Relaxed crystal structures

Sr16Mn7ZrMo8O48 (P-1), relaxed in r2SCAN+U:
{"group": "P-1", "cell": {"a": 11.311, "b": 11.333, "c": 11.334, "alpha": 90.6, "beta": 119.7, "gamma": 119.56}, "sites": [["Sr", "2i", 0.2283, 0.1113, 0.3713], ["Sr", "2i", 0.2297, 0.6096, 0.8728], ["Sr", "2i", 0.2312, 0.8573, 0.6247], ["Sr", "2i", 0.2354, 0.3619, 0.1255], ["Sr", "2i", 0.2525, 0.1354, 0.8659], ["Sr", "2i", 0.255, 0.6343, 0.3687], ["Sr", "2i", 0.2579, 0.8819, 0.1218], ["Sr", "2i", 0.2619, 0.3876, 0.6287], ["Mn", "1a", 0, 0, 0], ["Mn", "1b", 0, 0, 0.5], ["Mn", "1c", 0, 0.5, 0], ["Mn", "1d", 0.5, 0, 0], ["Mn", "1e", 0.5, 0.5, 0], ["Mn", "1f", 0.5, 0, 0.5], ["Mn", "1g", 0, 0.5, 0.5], ["Zr", "1h", 0.5, 0.5, 0.5], ["Mo", "2i", 0.0015, 0.7508, 0.2499], ["Mo", "2i", 0.0064, 0.752, 0.753], ["Mo", "2i", 0.4973, 0.2439, 0.7501], ["Mo", "2i", 0.4978, 0.2452, 0.2443], ["O", "2i", 0.025, 0.8653, 0.8955], ["O", "2i", 0.0261, 0.1302, 0.867], ["O", "2i", 0.0265, 0.6313, 0.3667], ["O", "2i", 0.0267, 0.4008, 0.1569], ["O", "2i", 0.03, 0.3674, 0.3989], ["O", "2i", 0.0355, 0.373, 0.8982], ["O", "2i", 0.0365, 0.8743, 0.397], ["O", "2i", 0.036, 0.9042, 0.6604], ["O", "2i", 0.2352, 0.3648, 0.8382], ["O", "2i", 0.2362, 0.8651, 0.3356], ["O", "2i", 0.2465, 0.8389, 0.8718], ["O", "2i", 0.2474, 0.3429, 0.3716], ["O", "2i", 0.2665, 0.1375, 0.1675], ["O", "2i", 0.2665, 0.1664, 0.6325], ["O", "2i", 0.2668, 0.636, 0.6663], ["O", "2i", 0.2683, 0.662, 0.1394], ["O", "2i", 0.4543, 0.1243, 0.0936], ["O", "2i", 0.4607, 0.6231, 0.5961], ["O", "2i", 0.4677, 0.0962, 0.8293], ["O", "2i", 0.4708, 0.5959, 0.3398], ["O", "2i", 0.4717, 0.8701, 0.6376], ["O", "2i", 0.4742, 0.1419, 0.5963], ["O", "2i", 0.4746, 0.3725, 0.1388], ["O", "2i", 0.4756, 0.64, 0.1025]]}

Sr16Mn7GeMo8O48 (P-1), relaxed in r2SCAN+U:
{"group": "P-1", "cell": {"a": 11.325, "b": 11.336, "c": 11.338, "alpha": 60.09, "beta": 60.07, "gamma": 60.26}, "sites": [["Sr", "2i", 0.1101, 0.141, 0.6278], ["Sr", "2i", 0.1128, 0.137, 0.1264], ["Sr", "2i", 0.138, 0.6114, 0.6283], ["Sr", "2i", 0.1387, 0.6136, 0.1247], ["Sr", "2i", 0.359, 0.8941, 0.3719], ["Sr", "2i", 0.3601, 0.8901, 0.8716], ["Sr", "2i", 0.3901, 0.3561, 0.8773], ["Sr", "2i", 0.3896, 0.3599, 0.368], ["Mn", "1a", 0, 0, 0], ["Mn", "1b", 0, 0, 0.5], ["Mn", "1c", 0, 0.5, 0], ["Mn", "1d", 0.5, 0, 0], ["Mn", "1e", 0.5, 0.5, 0], ["Mn", "1f", 0.5, 0, 0.5], ["Mn", "1g", 0, 0.5, 0.5], ["Ge", "1h", 0.5, 0.5, 0.5], ["Mo", "2i", 0.2485, 0.2512, 0.2505], ["Mo", "2i", 0.2493, 0.2505, 0.7498], ["Mo", "2i", 0.2489, 0.7514, 0.75], ["Mo", "2i", 0.2497, 0.7508, 0.2492], ["O", "2i", 0.0952, 0.3651, 0.6676], ["O", "2i", 0.1003, 0.3683, 0.1639], ["O", "2i", 0.1201, 0.6435, 0.8997], ["O", "2i", 0.1298, 0.637, 0.3987], ["O", "2i", 0.1299, 0.9021, 0.3341], ["O", "2i", 0.1321, 0.8378, 0.1318], ["O", "2i", 0.1325, 0.9016, 0.8344], ["O", "2i", 0.1355, 0.8359, 0.6294], ["O", "2i", 0.1364, 0.1278, 0.3988], ["O", "2i", 0.1368, 0.1274, 0.8983], ["O", "2i", 0.1617, 0.3678, 0.3688], ["O", "2i", 0.1655, 0.3707, 0.8636], ["O", "2i", 0.3369, 0.1291, 0.6347], ["O", "2i", 0.3366, 0.1326, 0.1329], ["O", "2i", 0.3544, 0.3787, 0.592], ["O", "2i", 0.3607, 0.3752, 0.1037], ["O", "2i", 0.3646, 0.5918, 0.6764], ["O", "2i", 0.3664, 0.665, 0.8692], ["O", "2i", 0.3701, 0.6005, 0.1655], ["O", "2i", 0.37, 0.6743, 0.3631], ["O", "2i", 0.3722, 0.8658, 0.0977], ["O", "2i", 0.3764, 0.8584, 0.6008], ["O", "2i", 0.3996, 0.1328, 0.3352], ["O", "2i", 0.401, 0.1369, 0.8321]]}

Sr16Mn7RhMo8O48 (P1), relaxed in r2SCAN+U:
{"group": "P1", "cell": {"a": 11.285, "b": 11.286, "c": 11.321, "alpha": 59.98, "beta": 120.05, "gamma": 119.72}, "sites": [["Sr", "1a", 0.6112, 0.3607, 0.8728], ["Sr", "1a", 0.6143, 0.3584, 0.3699], ["Sr", "1a", 0.8949, 0.1358, 0.6319], ["Sr", "1a", 0.8907, 0.1386, 0.1234], ["Sr", "1a", 0.3605, 0.1102, 0.6277], ["Sr", "1a", 0.8667, 0.6154, 0.1266], ["Sr", "1a", 0.6424, 0.8898, 0.8714], ["Sr", "1a", 0.1409, 0.3836, 0.3784], ["Sr", "1a", 0.1166, 0.8675, 0.8731], ["Sr", "1a", 0.1162, 0.8651, 0.3695], ["Sr", "1a", 0.3911, 0.6345, 0.6313], ["Sr", "1a", 0.3884, 0.64, 0.1229], ["Sr", "1a", 0.87, 0.6155, 0.6263], ["Sr", "1a", 0.3597, 0.1133, 0.1213], ["Sr", "1a", 0.1459, 0.3856, 0.8721], ["Sr", "1a", 0.64, 0.8914, 0.3711], ["Rh", "1a", 0.0018, -0.0008, 0.0002], ["Mn", "1a", 0.0026, -0.0002, 0.4997], ["Mn", "1a", 0.003, 0.5, -0.0004], ["Mn", "1a", 0.5028, 0.0004, 0.499], ["Mn", "1a", 0.5033, 0.5003, -0.0015], ["Mn", "1a", 0.5033, 0.4986, 0.5006], ["Mn", "1a", 0.5033, 0.0006, -0.0014], ["Mn", "1a", 0.0033, 0.4998, 0.5003], ["Mo", "1a", 0.2526, 0.75, 0.7491], ["Mo", "1a", 0.7543, 0.2508, 0.2496], ["Mo", "1a", 0.2538, 0.2486, 0.7491], ["Mo", "1a", 0.2523, 0.252, 0.2478], ["Mo", "1a", 0.7539, 0.2522, 0.7472], ["Mo", "1a", 0.2529, 0.7492, 0.2513], ["Mo", "1a", 0.7541, 0.7489, 0.751], ["Mo", "1a", 0.7518, 0.7507, 0.2494], ["O", "1a", 0.8705, 0.1232, 0.8974], ["O", "1a", 0.3667, 0.629, 0.3978], ["O", "1a", 0.1376, 0.8709, 0.5969], ["O", "1a", 0.6466, 0.3788, 0.101], ["O", "1a", 0.1289, 0.3605, 0.6057], ["O", "1a", 0.1296, 0.3641, 0.0964], ["O", "1a", 0.3763, 0.1353, 0.8973], ["O", "1a", 0.37, 0.1331, 0.397], ["O", "1a", 0.1313, 0.1539, 0.8801], ["O", "1a", 0.1289, 0.1619, 0.3596], ["O", "1a", 0.376, 0.3417, 0.628], ["O", "1a", 0.375, 0.3365, 0.1361], ["O", "1a", 0.6665, 0.1341, 0.6295], ["O", "1a", 0.165, 0.6335, 0.132], ["O", "1a", 0.3388, 0.8711, 0.8637], ["O", "1a", 0.8416, 0.3684, 0.3683], ["O", "1a", 0.376, 0.4027, 0.841], ["O", "1a", 0.3676, 0.4, 0.3325], ["O", "1a", 0.1323, 0.096, 0.6582], ["O", "1a", 0.1297, 0.0995, 0.1544], ["O", "1a", 0.4035, 0.8672, 0.6642], ["O", "1a", 0.9068, 0.3654, 0.1672], ["O", "1a", 0.6055, 0.1315, 0.8345], ["O", "1a", 0.1035, 0.6309, 0.3371], ["O", "1a", 0.3669, 0.6277, 0.8998], ["O", "1a", 0.8624, 0.1239, 0.4005], ["O", "1a", 0.6448, 0.3766, 0.5983], ["O", "1a", 0.1321, 0.8746, 0.1026], ["O", "1a", 0.635, 0.8669, 0.6038], ["O", "1a", 0.6253, 0.8606, 0.0984], ["O", "1a", 0.8786, 0.6379, 0.901], ["O", "1a", 0.8798, 0.642, 0.3964], ["O", "1a", 0.6363, 0.6655, 0.8671], ["O", "1a", 0.634, 0.6644, 0.3656], ["O", "1a", 0.8741, 0.838, 0.6362], ["O", "1a", 0.8734, 0.8457, 0.1279], ["O", "1a", 0.1666, 0.6293, 0.6342], ["O", "1a", 0.6663, 0.1323, 0.1314], ["O", "1a", 0.839, 0.3662, 0.868], ["O", "1a", 0.3411, 0.8691, 0.3668], ["O", "1a", 0.8772, 0.9013, 0.8451], ["O", "1a", 0.867, 0.9017, 0.3332], ["O", "1a", 0.6391, 0.602, 0.6656], ["O", "1a", 0.639, 0.6006, 0.165], ["O", "1a", 0.9061, 0.3694, 0.666], ["O", "1a", 0.3983, 0.87, 0.1603], ["O", "1a", 0.1034, 0.6338, 0.8357], ["O", "1a", 0.5999, 0.1346, 0.3309]]}

Sr16Mn7HfMo8O48 (P-1), relaxed in r2SCAN+U:
{"group": "P-1", "cell": {"a": 11.314, "b": 11.333, "c": 11.333, "alpha": 90.49, "beta": 119.63, "gamma": 119.74}, "sites": [["Sr", "2i", 0.2326, 0.8765, 0.6069], ["Sr", "2i", 0.2343, 0.3765, 0.1124], ["Sr", "2i", 0.2391, 0.1258, 0.3641], ["Sr", "2i", 0.2393, 0.6247, 0.8639], ["Sr", "2i", 0.2579, 0.8643, 0.1388], ["Sr", "2i", 0.262, 0.371, 0.6411], ["Sr", "2i", 0.2626, 0.6295, 0.3827], ["Sr", "2i", 0.2653, 0.1286, 0.8841], ["Mn", "1a", 0, 0, 0], ["Mn", "1b", 0, 0, 0.5], ["Mn", "1c", 0, 0.5, 0], ["Mn", "1d", 0.5, 0, 0], ["Mn", "1e", 0.5, 0.5, 0], ["Mn", "1f", 0.5, 0, 0.5], ["Mn", "1g", 0, 0.5, 0.5], ["Hf", "1h", 0.5, 0.5, 0.5], ["Mo", "2i", 0.0012, 0.2499, 0.7513], ["Mo", "2i", 0.006, 0.7533, 0.7509], ["Mo", "2i", 0.4979, 0.2442, 0.2468], ["Mo", "2i", 0.4996, 0.7523, 0.2459], ["O", "2i", 0.0249, 0.6656, 0.8962], ["O", "2i", 0.0246, 0.8999, 0.8588], ["O", "2i", 0.0273, 0.3647, 0.6299], ["O", "2i", 0.0271, 0.8645, 0.1283], ["O", "2i", 0.0294, 0.4018, 0.3627], ["O", "2i", 0.0343, 0.3986, 0.8709], ["O", "2i", 0.0339, 0.8981, 0.3708], ["O", "2i", 0.0383, 0.17, 0.4026], ["O", "2i", 0.2338, 0.8635, 0.832], ["O", "2i", 0.2364, 0.3372, 0.8679], ["O", "2i", 0.2356, 0.8387, 0.3664], ["O", "2i", 0.245, 0.3696, 0.3417], ["O", "2i", 0.2558, 0.124, 0.6599], ["O", "2i", 0.2559, 0.6301, 0.1566], ["O", "2i", 0.2668, 0.1687, 0.1394], ["O", "2i", 0.2673, 0.6673, 0.637], ["O", "2i", 0.4528, 0.095, 0.1228], ["O", "2i", 0.4607, 0.5968, 0.6203], ["O", "2i", 0.4667, 0.8388, 0.0925], ["O", "2i", 0.4708, 0.3446, 0.5964], ["O", "2i", 0.4709, 0.6334, 0.8661], ["O", "2i", 0.4748, 0.1042, 0.6353], ["O", "2i", 0.4748, 0.1374, 0.3724], ["O", "2i", 0.476, 0.6029, 0.1371]]}

Sr16Mn7SnMo8O48 (P-1), relaxed in r2SCAN+U:
{"group": "P-1", "cell": {"a": 11.312, "b": 11.321, "c": 11.328, "alpha": 90.46, "beta": 119.64, "gamma": 119.74}, "sites": [["Sr", "2i", 0.2332, 0.8769, 0.6069], ["Sr", "2i", 0.2346, 0.3762, 0.1125], ["Sr", "2i", 0.239, 0.1268, 0.3635], ["Sr", "2i", 0.2394, 0.6242, 0.8637], ["Sr", "2i", 0.2573, 0.8644, 0.1391], ["Sr", "2i", 0.2623, 0.3708, 0.6404], ["Sr", "2i", 0.2639, 0.1283, 0.8837], ["Sr", "2i", 0.265, 0.6291, 0.3836], ["Mn", "1a", 0, 0, 0], ["Mn", "1b", 0, 0, 0.5], ["Mn", "1c", 0, 0.5, 0], ["Mn", "1d", 0.5, 0, 0], ["Mn", "1e", 0.5, 0.5, 0], ["Mn", "1f", 0.5, 0, 0.5], ["Mn", "1g", 0, 0.5, 0.5], ["Sn", "1h", 0.5, 0.5, 0.5], ["Mo", "2i", 0.001, 0.2501, 0.7508], ["Mo", "2i", 0.0059, 0.7526, 0.7507], ["Mo", "2i", 0.4975, 0.2441, 0.2467], ["Mo", "2i", 0.4992, 0.7519, 0.2454], ["O", "2i", 0.0238, 0.899, 0.8586], ["O", "2i", 0.025, 0.6655, 0.8965], ["O", "2i", 0.027, 0.8645, 0.1286], ["O", "2i", 0.0277, 0.3646, 0.6293], ["O", "2i", 0.0288, 0.4023, 0.3622], ["O", "2i", 0.0345, 0.3986, 0.8709], ["O", "2i", 0.0342, 0.8986, 0.3709], ["O", "2i", 0.0381, 0.1702, 0.4023], ["O", "2i", 0.2334, 0.8631, 0.8321], ["O", "2i", 0.2365, 0.3377, 0.8674], ["O", "2i", 0.2356, 0.838, 0.367], ["O", "2i", 0.2466, 0.372, 0.3411], ["O", "2i", 0.2558, 0.1242, 0.6602], ["O", "2i", 0.2559, 0.63, 0.1564], ["O", "2i", 0.2662, 0.168, 0.1384], ["O", "2i", 0.2678, 0.6673, 0.637], ["O", "2i", 0.4534, 0.0953, 0.123], ["O", "2i", 0.46, 0.5956, 0.62], ["O", "2i", 0.4674, 0.3434, 0.5927], ["O", "2i", 0.4671, 0.8389, 0.093], ["O", "2i", 0.4717, 0.6339, 0.8668], ["O", "2i", 0.4735, 0.1361, 0.3712], ["O", "2i", 0.4754, 0.1052, 0.6353], ["O", "2i", 0.4761, 0.6027, 0.1377]]}

Sr16Mn7Mo8AsO48 (P1), relaxed in r2SCAN+U:
{"group": "P1", "cell": {"a": 11.367, "b": 19.657, "c": 16.084, "alpha": 65.74, "beta": 134.83, "gamma": 125.41}, "sites": [["Sr", "1a", 0.1007, 0.8579, 0.1274], ["Sr", "1a", 0.1031, 0.3569, 0.632], ["Sr", "1a", 0.1058, 0.3621, 0.1211], ["Sr", "1a", 0.1088, 0.8566, 0.8732], ["Sr", "1a", 0.1094, 0.8638, 0.6325], ["Sr", "1a", 0.1111, 0.3625, 0.8795], ["Sr", "1a", 0.1115, 0.8628, 0.3732], ["Sr", "1a", 0.1148, 0.3648, 0.3808], ["Sr", "1a", 0.3212, 0.6078, 0.0995], ["Sr", "1a", 0.3251, 0.1112, 0.8447], ["Sr", "1a", 0.3255, 0.6059, 0.8532], ["Sr", "1a", 0.3262, 0.6165, 0.3499], ["Sr", "1a", 0.328, 0.6112, 0.5982], ["Sr", "1a", 0.3327, 0.106, 0.1064], ["Sr", "1a", 0.3339, 0.1129, 0.5981], ["Sr", "1a", 0.3367, 0.1144, 0.3507], ["Sr", "1a", 0.5965, 0.8586, 0.6126], ["Sr", "1a", 0.5976, 0.3584, 0.6237], ["Sr", "1a", 0.6014, 0.3612, 0.131], ["Sr", "1a", 0.6049, 0.8577, 0.1296], ["Sr", "1a", 0.6063, 0.3615, 0.3728], ["Sr", "1a", 0.6112, 0.3607, 0.8728], ["Sr", "1a", 0.6112, 0.8639, 0.3819], ["Sr", "1a", 0.6134, 0.8649, 0.8797], ["Sr", "1a", 0.8205, 0.1088, 0.5995], ["Sr", "1a", 0.8202, 0.6124, 0.3435], ["Sr", "1a", 0.8226, 0.1139, 0.8473], ["Sr", "1a", 0.8256, 0.1108, 0.3568], ["Sr", "1a", 0.8267, 0.1114, 0.0946], ["Sr", "1a", 0.8292, 0.6112, 0.0932], ["Sr", "1a", 0.8288, 0.613, 0.8464], ["Sr", "1a", 0.8311, 0.6098, 0.5959], ["Mn", "1a", 0.2106, 0.7343, 0.3591], ["Mn", "1a", 0.2178, 0.7354, 0.8621], ["Mn", "1a", 0.2241, 0.2395, 0.3625], ["Mn", "1a", 0.4653, 0.4871, 0.6103], ["Mn", "1a", 0.4655, 0.9845, 0.1115], ["Mn", "1a", 0.4648, 0.9866, 0.6121], ["Mn", "1a", 0.4694, 0.4873, 0.1119], ["Mn", "1a", 0.716, 0.2358, 0.8605], ["Mn", "1a", 0.7178, 0.2382, 0.3631], ["Mn", "1a", 0.7186, 0.7342, 0.8621], ["Mn", "1a", 0.9637, 0.4854, 0.112], ["Mn", "1a", 0.9649, 0.4856, 0.6099], ["Mn", "1a", 0.9647, 0.986, 0.111], ["Mn", "1a", 0.9721, 0.9882, 0.6139], ["Mo", "1a", 0.2122, 0.2356, 0.6077], ["Mo", "1a", 0.2127, 0.2332, 0.1154], ["Mo", "1a", 0.2142, 0.7378, 0.1104], ["Mo", "1a", 0.2331, 0.7409, 0.6199], ["Mo", "1a", 0.4617, 0.4845, 0.3602], ["Mo", "1a", 0.4658, 0.9856, 0.3626], ["Mo", "1a", 0.469, 0.9866, 0.8638], ["Mo", "1a", 0.4708, 0.4886, 0.8597], ["Mo", "1a", 0.7108, 0.7356, 0.104], ["Mo", "1a", 0.7119, 0.2373, 0.6104], ["Mo", "1a", 0.7155, 0.7351, 0.6139], ["Mo", "1a", 0.7287, 0.2378, 0.1205], ["Mo", "1a", 0.9644, 0.4859, 0.8602], ["Mo", "1a", 0.9651, 0.9804, 0.861], ["Mo", "1a", 0.9679, 0.4868, 0.363], ["Mo", "1a", 0.9686, 0.9932, 0.3605], ["As", "1a", 0.2282, 0.2236, 0.8855], ["As", "1a", 0.7555, 0.7497, 0.3823], ["O", "1a", 0.0449, 0.1047, 0.36], ["O", "1a", 0.0595, 0.6042, 0.3699], ["O", "1a", 0.0686, 0.6035, 0.8716], ["O", "1a", 0.0703, 0.1131, 0.8769], ["O", "1a", 0.123, 0.1164, 0.6002], ["O", "1a", 0.1278, 0.6229, 0.6122], ["O", "1a", 0.1293, 0.1176, 0.1128], ["O", "1a", 0.1388, 0.6198, 0.1226], ["O", "1a", 0.15, 0.207, 0.7007], ["O", "1a", 0.1551, 0.7223, 0.2063], ["O", "1a", 0.1585, 0.2186, 0.213], ["O", "1a", 0.1638, 0.7236, 0.7067], ["O", "1a", 0.2036, 0.4635, 0.2506], ["O", "1a", 0.2123, 0.0038, 0.4611], ["O", "1a", 0.2126, 0.4963, 0.9663], ["O", "1a", 0.2142, 0.4702, 0.7554], ["O", "1a", 0.2181, 0.5028, 0.4634], ["O", "1a", 0.2191, 0.0065, 0.9647], ["O", "1a", 0.2189, 0.9729, 0.7604], ["O", "1a", 0.2204, 0.9756, 0.2562], ["O", "1a", 0.2477, 0.7542, 0.5026], ["O", "1a", 0.2589, 0.253, 0.5033], ["O", "1a", 0.2662, 0.7499, 0.0125], ["O", "1a", 0.2761, 0.2485, 0.0067], ["O", "1a", 0.276, 0.8559, 0.0895], ["O", "1a", 0.2881, 0.8556, 0.6], ["O", "1a", 0.2992, 0.3536, 0.6096], ["O", "1a", 0.3075, 0.3521, 0.1047], ["O", "1a", 0.3665, 0.8678, 0.3574], ["O", "1a", 0.3702, 0.3666, 0.3492], ["O", "1a", 0.3735, 0.8688, 0.8581], ["O", "1a", 0.3913, 0.379, 0.8456], ["O", "1a", 0.4336, 0.2095, 0.9711], ["O", "1a", 0.4501, 0.001, 0.7289], ["O", "1a", 0.4551, 0.2165, 0.4749], ["O", "1a", 0.4547, 0.5049, 0.2272], ["O", "1a", 0.457, 0.7645, 0.243], ["O", "1a", 0.4604, 0.2498, 0.7411], ["O", "1a", 0.4611, 0.7268, 0.4733], ["O", "1a", 0.4607, 0.9997, 0.2346], ["O", "1a", 0.4654, 0.7254, 0.9619], ["O", "1a", 0.4671, 0.5138, 0.7268], ["O", "1a", 0.4679, 0.4601, 0.4924], ["O", "1a", 0.4722, 0.2485, 0.2543], ["O", "1a", 0.4738, 0.7598, 0.7421], ["O", "1a", 0.4774, 0.9701, 0.4943], ["O", "1a", 0.4789, 0.4697, 0.9906], ["O", "1a", 0.4866, 0.9707, 0.9975], ["O", "1a", 0.5386, 0.5948, 0.371], ["O", "1a", 0.5508, 0.6074, 0.8601], ["O", "1a", 0.5607, 0.1041, 0.8678], ["O", "1a", 0.5682, 0.1038, 0.3698], ["O", "1a", 0.6271, 0.1176, 0.6165], ["O", "1a", 0.6265, 0.6214, 0.6001], ["O", "1a", 0.6278, 0.6185, 0.1032], ["O", "1a", 0.6377, 0.1194, 0.121], ["O", "1a", 0.6437, 0.7154, 0.191], ["O", "1a", 0.6543, 0.2217, 0.7071], ["O", "1a", 0.6645, 0.2203, 0.211], ["O", "1a", 0.6635, 0.7217, 0.7115], ["O", "1a", 0.7109, 0.9635, 0.2576], ["O", "1a", 0.7149, 0.503, 0.4625], ["O", "1a", 0.7147, 0.9965, 0.4706], ["O", "1a", 0.7178, 0.473, 0.2593], ["O", "1a", 0.718, 0.4748, 0.7551], ["O", "1a", 0.7187, 0.0024, 0.9638], ["O", "1a", 0.7259, 0.5103, 0.9661], ["O", "1a", 0.7264, 0.9769, 0.7588], ["O", "1a", 0.7435, 0.2501, 0.0035], ["O", "1a", 0.7649, 0.2488, 0.5138], ["O", "1a", 0.766, 0.7578, 0.0018], ["O", "1a", 0.7732, 0.351, 0.0947], ["O", "1a", 0.7822, 0.3542, 0.5943], ["O", "1a", 0.7835, 0.7595, 0.5029], ["O", "1a", 0.7991, 0.8555, 0.1038], ["O", "1a", 0.8126, 0.8552, 0.6087], ["O", "1a", 0.8667, 0.3679, 0.8542], ["O", "1a", 0.8718, 0.3693, 0.3551], ["O", "1a", 0.8719, 0.8694, 0.8461], ["O", "1a", 0.8793, 0.8608, 0.3615], ["O", "1a", 0.9426, 0.7222, 0.4653], ["O", "1a", 0.9462, 0.9984, 0.2288], ["O", "1a", 0.9497, 0.2549, 0.7466], ["O", "1a", 0.952, 0.5026, 0.2292], ["O", "1a", 0.9557, 0.5024, 0.7297], ["O", "1a", 0.958, 0.2222, 0.9739], ["O", "1a", 0.9597, 0.7192, 0.9723], ["O", "1a", 0.9597, 0.7515, 0.2402], ["O", "1a", 0.9657, 0.011, 0.732], ["O", "1a", 0.9655, 0.2258, 0.4698], ["O", "1a", 0.9695, 0.2579, 0.244], ["O", "1a", 0.9724, 0.7479, 0.7508], ["O", "1a", 0.9741, 0.4689, 0.9919], ["O", "1a", 0.9758, 0.9678, 0.4907], ["O", "1a", 0.9808, 0.9684, 0.9921], ["O", "1a", 0.9842, 0.4685, 0.497]]}

Sr16Mn7RuMo8O48 (P-1), relaxed in r2SCAN+U:
{"group": "P-1", "cell": {"a": 11.281, "b": 11.296, "c": 11.297, "alpha": 90.12, "beta": 119.89, "gamma": 119.9}, "sites": [["Sr", "2i", 0.2335, 0.873, 0.1101], ["Sr", "2i", 0.2376, 0.3759, 0.6128], ["Sr", "2i", 0.2396, 0.1281, 0.8624], ["Sr", "2i", 0.2412, 0.6275, 0.362], ["Sr", "2i", 0.2602, 0.3736, 0.1367], ["Sr", "2i", 0.2618, 0.8755, 0.6382], ["Sr", "2i", 0.2629, 0.1289, 0.3849], ["Sr", "2i", 0.2652, 0.628, 0.8869], ["Mn", "1a", 0, 0, 0], ["Mn", "1b", 0, 0, 0.5], ["Mn", "1c", 0, 0.5, 0], ["Mn", "1d", 0.5, 0, 0], ["Mn", "1e", 0.5, 0.5, 0], ["Mn", "1f", 0.5, 0, 0.5], ["Mn", "1g", 0, 0.5, 0.5], ["Ru", "1h", 0.5, 0.5, 0.5], ["Mo", "2i", 0.0009, 0.7503, 0.2508], ["Mo", "2i", 0.0033, 0.2522, 0.2523], ["Mo", "2i", 0.4991, 0.2517, 0.7482], ["Mo", "2i", 0.4999, 0.7492, 0.7481], ["O", "2i", 0.0231, 0.8619, 0.6261], ["O", "2i", 0.0265, 0.364, 0.127], ["O", "2i", 0.0267, 0.4013, 0.861], ["O", "2i", 0.0266, 0.8966, 0.8652], ["O", "2i", 0.0281, 0.9019, 0.3618], ["O", "2i", 0.0339, 0.1669, 0.9023], ["O", "2i", 0.0343, 0.4009, 0.3713], ["O", "2i", 0.0352, 0.6677, 0.4031], ["O", "2i", 0.2336, 0.8367, 0.8666], ["O", "2i", 0.2351, 0.3657, 0.8347], ["O", "2i", 0.2361, 0.8667, 0.3345], ["O", "2i", 0.2445, 0.3495, 0.3726], ["O", "2i", 0.2627, 0.1282, 0.1615], ["O", "2i", 0.2625, 0.165, 0.6358], ["O", "2i", 0.2643, 0.6272, 0.662], ["O", "2i", 0.2651, 0.6634, 0.1391], ["O", "2i", 0.4597, 0.104, 0.6206], ["O", "2i", 0.4599, 0.6002, 0.122], ["O", "2i", 0.4638, 0.8363, 0.5989], ["O", "2i", 0.4656, 0.338, 0.1028], ["O", "2i", 0.4719, 0.1336, 0.8674], ["O", "2i", 0.4774, 0.1043, 0.1385], ["O", "2i", 0.4792, 0.6278, 0.3722], ["O", "2i", 0.482, 0.6071, 0.6309]]}
